Relaxed structures from a DFT study of these cases:
- interstitial P in TiAl (P4/mmm)
- a neutral Al vacancy in TiAl (P4/mmm)
- P trapped at a vacancy of Al in TiAl (P4/mmm)
- a neutral Ti vacancy in TiAl (P4/mmm)
- P trapped at a vacancy of Ti in TiAl (P4/mmm)
- P migration by the interstitial mechanism in TiAl (P4/mmm)

They can include metastable forms, forms that only their symmetry keeps from distorting, and reference structures, such as a clean host or a free molecule. Many lattices were held, and may come from another functional. Learned potentials proposed many of the starting structures, and made any amorphous part.

A supercell (48 Al, 1 P and 48 Ti atoms), relaxed in r2SCAN:
97
Lattice="0 11.2465 0 -11.2465 0 0 5.6233 5.6233 12.194" pbc="T T T"
Ti -5.566 2.818 0
Ti -2.869 2.818 0
Ti -8.246 3.001 0.003
Ti -0.19 3 0.003
Ti -5.621 5.626 -0.001
Ti -2.813 5.624 -0.001
Ti -8.428 5.681 0
Ti -0.007 5.68 0
Ti -8.429 8.377 0
Ti -5.622 8.433 -0.001
Ti -2.815 8.432 -0.001
Ti -0.008 8.376 0
Ti -8.246 11.056 0.003
Ti -0.19 11.056 0.002
Ti -5.567 11.239 0
Ti -2.87 11.239 0
Al -6.993 1.406 2.045
Al -1.443 1.404 2.045
Al -9.84 4.254 2.045
Al -4.218 7.029 2.04
Al -9.842 9.803 2.045
Al -4.218 1.405 2.062
Al -4.218 4.231 2.057
Al -1.439 4.25 2.071
Al -6.996 4.251 2.07
Al -9.841 7.029 2.062
Al -7.016 7.028 2.057
Al -1.42 7.029 2.057
Al -6.997 9.808 2.071
Al -4.218 9.826 2.057
Al -1.439 9.807 2.07
Al -9.841 1.405 2.279
Ti -8.413 2.833 4.062
Ti -5.612 2.815 4.093
Ti -2.823 2.815 4.093
Ti -0.021 2.832 4.062
Ti -8.432 5.634 4.093
Ti -5.62 5.626 4.087
Ti -2.817 5.626 4.088
Ti -0.005 5.634 4.093
Ti -8.432 8.423 4.093
Ti -5.62 8.43 4.088
Ti -2.816 8.43 4.088
Ti -0.005 8.423 4.093
Ti -8.415 11.226 4.063
Ti -5.613 11.242 4.093
Ti -2.823 11.242 4.093
Ti -0.022 11.225 4.063
Al -7.03 4.216 6.097
Al -4.219 4.22 6.105
Al -1.405 4.216 6.096
Al 1.407 4.212 6.088
Al -7.026 7.027 6.105
Al -4.218 7.028 6.122
Al -1.41 7.03 6.105
Al 1.405 7.029 6.097
Al -7.03 9.841 6.097
Al -4.217 9.837 6.105
Al -1.405 9.841 6.097
Al 1.404 9.846 6.088
Al -7.034 12.653 6.088
Al -4.218 12.652 6.097
Al -1.401 12.651 6.088
Al 1.406 12.652 6.073
Ti -5.647 5.6 8.128
Ti -2.791 5.601 8.127
Ti 0.011 5.619 8.101
Ti 2.799 5.619 8.1
Ti 0.011 8.439 8.101
Ti 2.8 8.439 8.101
Ti -5.646 8.456 8.127
Ti -2.79 8.457 8.128
Ti -5.627 11.258 8.101
Ti -2.807 11.258 8.1
Ti 0.004 11.251 8.109
Ti 2.808 11.251 8.11
Ti -5.628 14.046 8.101
Ti -2.808 14.046 8.1
Ti 0.004 14.054 8.11
Ti 2.808 14.054 8.109
Al -4.218 7.028 9.906
Al -1.371 7.029 10.149
Al 1.405 7.029 10.133
Al 4.181 7.027 10.149
Al -4.217 9.876 10.149
Al -1.375 9.872 10.124
Al 1.405 9.854 10.137
Al 4.187 9.87 10.124
Al -4.218 12.652 10.133
Al -1.393 12.651 10.137
Al 4.204 12.652 10.138
Al -4.219 15.428 10.149
Al -1.376 15.433 10.124
Al 4.185 15.431 10.124
Al 1.406 15.451 10.138
Al 1.405 12.652 10.154
P -4.217 7.028 12.188

A supercell (47 Al, 1 P and 48 Ti atoms), relaxed in r2SCAN:
96
Lattice="0 11.2465 0 -11.2465 0 0 5.6233 5.6233 12.194" pbc="T T T"
Ti -0.001 8.446 -0.001
Ti -2.79 2.789 0.073
Ti -0.023 2.788 0.074
Ti -2.789 11.268 0.073
Ti -0.023 11.268 0.074
Al -9.778 1.406 2.031
Al -7.029 1.405 2.031
Al -4.28 1.405 2.031
P -1.406 1.406 2.032
Al -9.83 4.228 2.031
Al -7.03 4.213 2.031
Al -4.229 4.228 2.031
Al -1.406 4.279 2.031
Al -9.844 7.028 2.031
Al -7.029 7.028 2.031
Al -4.214 7.029 2.031
Al -1.406 7.028 2.031
Al -9.83 9.829 2.031
Al -7.029 9.844 2.031
Al -4.229 9.829 2.031
Al -1.408 9.776 2.032
Ti -2.789 2.79 3.99
Ti -0.023 2.789 3.99
Ti -2.789 11.267 3.99
Ti -0.022 11.268 3.988
Ti -8.448 2.809 4.064
Ti -5.611 2.809 4.065
Ti -8.436 5.622 4.071
Ti -5.623 5.622 4.072
Ti -2.811 5.61 4.065
Ti -0.002 5.609 4.065
Ti -8.436 8.434 4.071
Ti -5.624 8.434 4.071
Ti -2.811 8.447 4.064
Ti -0.002 8.446 4.064
Ti -8.448 11.247 4.064
Ti -5.611 11.247 4.064
Al -7.03 4.21 6.091
Al -4.203 4.203 6.087
Al -1.406 4.197 6.087
Al 1.391 4.202 6.087
Al -7.029 7.029 6.091
Al -4.211 7.029 6.091
Al -1.406 7.029 6.091
Al 1.399 7.028 6.091
Al -7.029 9.847 6.091
Al -4.203 9.855 6.086
Al -1.406 9.861 6.087
Al 1.391 9.854 6.087
Al -7.029 12.652 6.091
Al -4.197 12.651 6.087
Al -1.406 12.651 6.092
Al 1.385 12.652 6.087
Ti -5.624 5.624 8.109
Ti -2.814 5.621 8.127
Ti 0.003 5.621 8.128
Ti 2.813 5.624 8.11
Ti -5.624 8.434 8.11
Ti -2.814 8.437 8.128
Ti 0.003 8.437 8.128
Ti 2.813 8.434 8.111
Ti -5.62 11.244 8.128
Ti -2.81 11.248 8.146
Ti -0.001 11.247 8.147
Ti 2.81 11.244 8.128
Ti -5.621 14.06 8.128
Ti -2.81 14.057 8.145
Ti -0.001 14.057 8.146
Ti 2.809 14.06 8.128
Al -4.238 7.028 10.17
Al -1.406 7.028 10.165
Al 1.426 7.028 10.17
Al 4.218 7.028 10.164
Al -4.232 9.825 10.17
Al -1.406 9.833 10.165
Al 1.42 9.826 10.17
Al 4.218 9.82 10.17
Al -4.225 12.652 10.165
Al -1.406 12.652 10.165
Al 1.413 12.652 10.165
Al 4.217 12.652 10.165
Al -4.232 15.478 10.17
Al -1.406 15.47 10.165
Al 1.42 15.478 10.17
Al 4.217 15.484 10.17
Ti -2.824 5.624 12.193
Ti 0.012 5.624 12.192
Ti -2.824 8.433 12.192
Ti 0.012 8.433 12.192
Ti -2.812 11.246 12.186
Ti 0 11.245 12.185
Ti 2.813 11.234 12.192
Ti 5.622 11.234 12.192
Ti -2.813 14.058 12.186
Ti 0 14.058 12.186
Ti 2.813 14.07 12.192

A supercell (48 Al, 1 P and 47 Ti atoms), relaxed in r2SCAN:
96
Lattice="0 11.2465 0 -11.2465 0 0 5.6233 5.6233 12.194" pbc="T T T"
Ti -8.706 0 -0.001
Ti -5.624 0 0
Ti -8.43 2.817 0
Ti -5.625 2.821 0
Ti -2.818 2.817 0
Ti -8.425 5.621 0
Ti -5.624 5.623 0
Ti -2.822 5.625 0
Ti 0 5.623 0
Ti -8.429 8.428 0
Ti -5.622 8.425 0
Ti -2.817 8.429 -0.001
Al -7.048 1.396 2.008
Al -4.2 1.396 2.008
Al -9.851 4.199 2.008
Al -7.032 4.214 2.031
Al -4.215 4.215 2.031
Al -1.397 4.199 2.008
Al -9.85 7.047 2.008
Al -7.032 7.032 2.031
Al -4.215 7.032 2.031
Al -1.397 7.047 2.008
Al -7.048 9.85 2.008
Al -4.2 9.85 2.008
Al -9.838 1.409 2.104
Al -1.411 1.409 2.104
Al -9.837 9.835 2.104
Al -1.41 9.836 2.105
Ti 0 5.623 4.025
Ti -5.624 11.246 4.025
Ti -8.422 2.825 4.078
Ti -5.624 2.804 4.059
Ti -2.827 2.825 4.076
Ti -0.001 2.805 4.053
Ti -8.442 5.622 4.059
Ti -5.624 5.623 4.087
Ti -2.805 5.623 4.06
Ti -8.421 8.42 4.075
Ti -5.624 8.441 4.059
Ti -2.826 8.421 4.078
Ti 0 8.441 4.053
Ti -8.442 11.245 4.052
Ti -2.806 11.246 4.053
Ti 0 11.246 4.162
Al -7.037 4.209 6.09
Al -4.209 4.209 6.09
Al -1.396 4.227 6.097
Al 1.396 4.228 6.097
Al -7.038 7.037 6.09
Al -4.21 7.037 6.09
Al -1.396 7.019 6.097
Al 1.396 7.019 6.097
Al -1.414 9.832 6.103
Al 1.414 9.832 6.103
Al -7.019 9.85 6.097
Al -4.228 9.85 6.097
Al -7.019 12.642 6.097
Al -4.228 12.642 6.097
Al -1.415 12.66 6.103
Al 1.414 12.66 6.103
Ti -5.624 5.623 8.031
Ti -2.818 5.623 8.141
Ti 2.818 5.624 8.142
Ti -5.624 8.428 8.142
Ti -2.798 8.449 8.115
Ti 0 8.428 8.133
Ti 2.797 8.45 8.118
Ti -2.818 11.246 8.133
Ti 0 11.247 8.105
Ti 2.818 11.247 8.134
Ti -2.797 14.044 8.118
Ti 2.798 14.044 8.115
Ti -5.622 14.064 8.142
Ti 0.001 14.065 8.133
Ti 0 5.623 8.168
Ti -5.623 11.246 8.168
Al -4.213 7.033 10.088
Al 4.212 7.034 10.088
Al -4.212 15.459 10.088
Al 4.213 15.46 10.088
Al -1.424 7.019 10.185
Al 1.423 7.02 10.185
Al -4.227 9.823 10.185
Al -1.409 9.838 10.162
Al 1.408 9.838 10.162
Al 4.226 9.823 10.185
Al -4.227 12.67 10.185
Al -1.409 12.654 10.162
Al 1.408 12.655 10.162
Al 4.227 12.67 10.185
Al -1.424 15.473 10.185
Al 1.423 15.473 10.185
P -5.624 5.621 12.182
Ti 3.082 5.623 12.193
Ti 5.622 8.164 12.193
Ti 5.623 14.328 12.193

A supercell (48 Al, 1 P and 47 Ti atoms), relaxed in r2SCAN:
96
Lattice="0 11.2465 0 -11.2465 0 0 5.6233 5.6233 12.194" pbc="T T T"
Ti -5.591 0.006 0.003
Ti -8.443 2.822 0.003
Ti -0.008 5.589 0.003
Ti -2.823 8.441 0.003
Ti -2.661 0.05 0.09
Ti -0.052 2.659 0.089
Ti -2.819 2.817 0.058
Al -9.792 1.384 2.04
Al -7.037 1.405 2.019
Al -4.266 1.422 2.026
Al -9.842 4.208 2.018
Al -7.036 4.215 2.034
Al -4.239 4.237 2.036
Al -1.424 4.264 2.026
Al -9.845 7.025 2.02
Al -7.028 7.026 2.035
Al -4.217 7.034 2.034
Al -1.407 7.035 2.019
Al -9.828 9.826 2.044
Al -7.027 9.844 2.02
Al -4.21 9.84 2.018
Al -1.386 9.789 2.04
P -1.497 1.495 2.106
Ti -2.818 2.816 4.022
Ti -0.037 2.768 3.969
Ti -0.006 5.604 4.039
Ti 0.002 8.453 4.037
Ti -8.455 11.242 4.037
Ti -5.606 11.249 4.038
Ti -2.77 11.281 3.968
Ti -8.448 2.812 4.068
Ti -5.626 2.81 4.066
Ti -8.443 5.617 4.066
Ti -5.627 5.624 4.093
Ti -2.813 5.623 4.066
Ti -8.422 8.419 4.075
Ti -5.62 8.44 4.065
Ti -2.815 8.446 4.068
Ti -0.014 11.258 4.084
Al -7.041 4.204 6.091
Al -4.205 4.203 6.091
Al -1.4 4.207 6.088
Al 1.382 4.206 6.085
Al -7.034 7.032 6.091
Al -4.206 7.038 6.091
Al -1.395 7.027 6.088
Al 1.394 7.021 6.089
Al 1.402 9.843 6.087
Al -7.022 9.85 6.089
Al -4.208 9.862 6.085
Al -1.412 9.854 6.087
Al -7.028 12.64 6.088
Al -4.209 12.644 6.088
Al -1.413 12.658 6.096
Al 1.391 12.656 6.088
Ti -5.623 5.62 8.055
Ti -2.811 5.625 8.136
Ti 0.01 5.623 8.146
Ti 2.822 5.623 8.127
Ti -5.624 8.422 8.127
Ti -2.802 8.45 8.115
Ti 0.003 8.432 8.133
Ti 2.804 8.441 8.107
Ti -5.624 11.235 8.147
Ti -0.002 11.248 8.117
Ti 2.813 11.242 8.133
Ti -2.801 14.046 8.13
Ti 2.795 14.047 8.114
Ti -5.626 14.056 8.136
Ti -2.819 11.248 8.151
Ti -0.003 14.064 8.15
Al -4.218 7.034 10.137
Al 4.22 7.024 10.147
Al -4.214 15.458 10.129
Al 4.21 15.462 10.137
Al -1.407 7.028 10.176
Al 1.435 7.028 10.183
Al -4.238 9.812 10.184
Al -1.409 9.836 10.162
Al 1.412 9.832 10.166
Al 4.217 9.809 10.183
Al -4.229 12.649 10.175
Al -1.407 12.651 10.162
Al 1.408 12.654 10.162
Al 4.216 12.651 10.176
Al -1.404 15.474 10.176
Al 1.432 15.483 10.184
Al -5.569 16.813 12.132
Ti -2.871 5.623 12.192
Ti 0 8.446 12.192
Ti -2.809 11.244 12.187
Ti -0.005 11.25 12.187
Ti 2.798 11.244 12.192
Ti -2.799 14.043 12.19
Ti 0 14.053 12.187
Ti 5.621 14.115 12.192
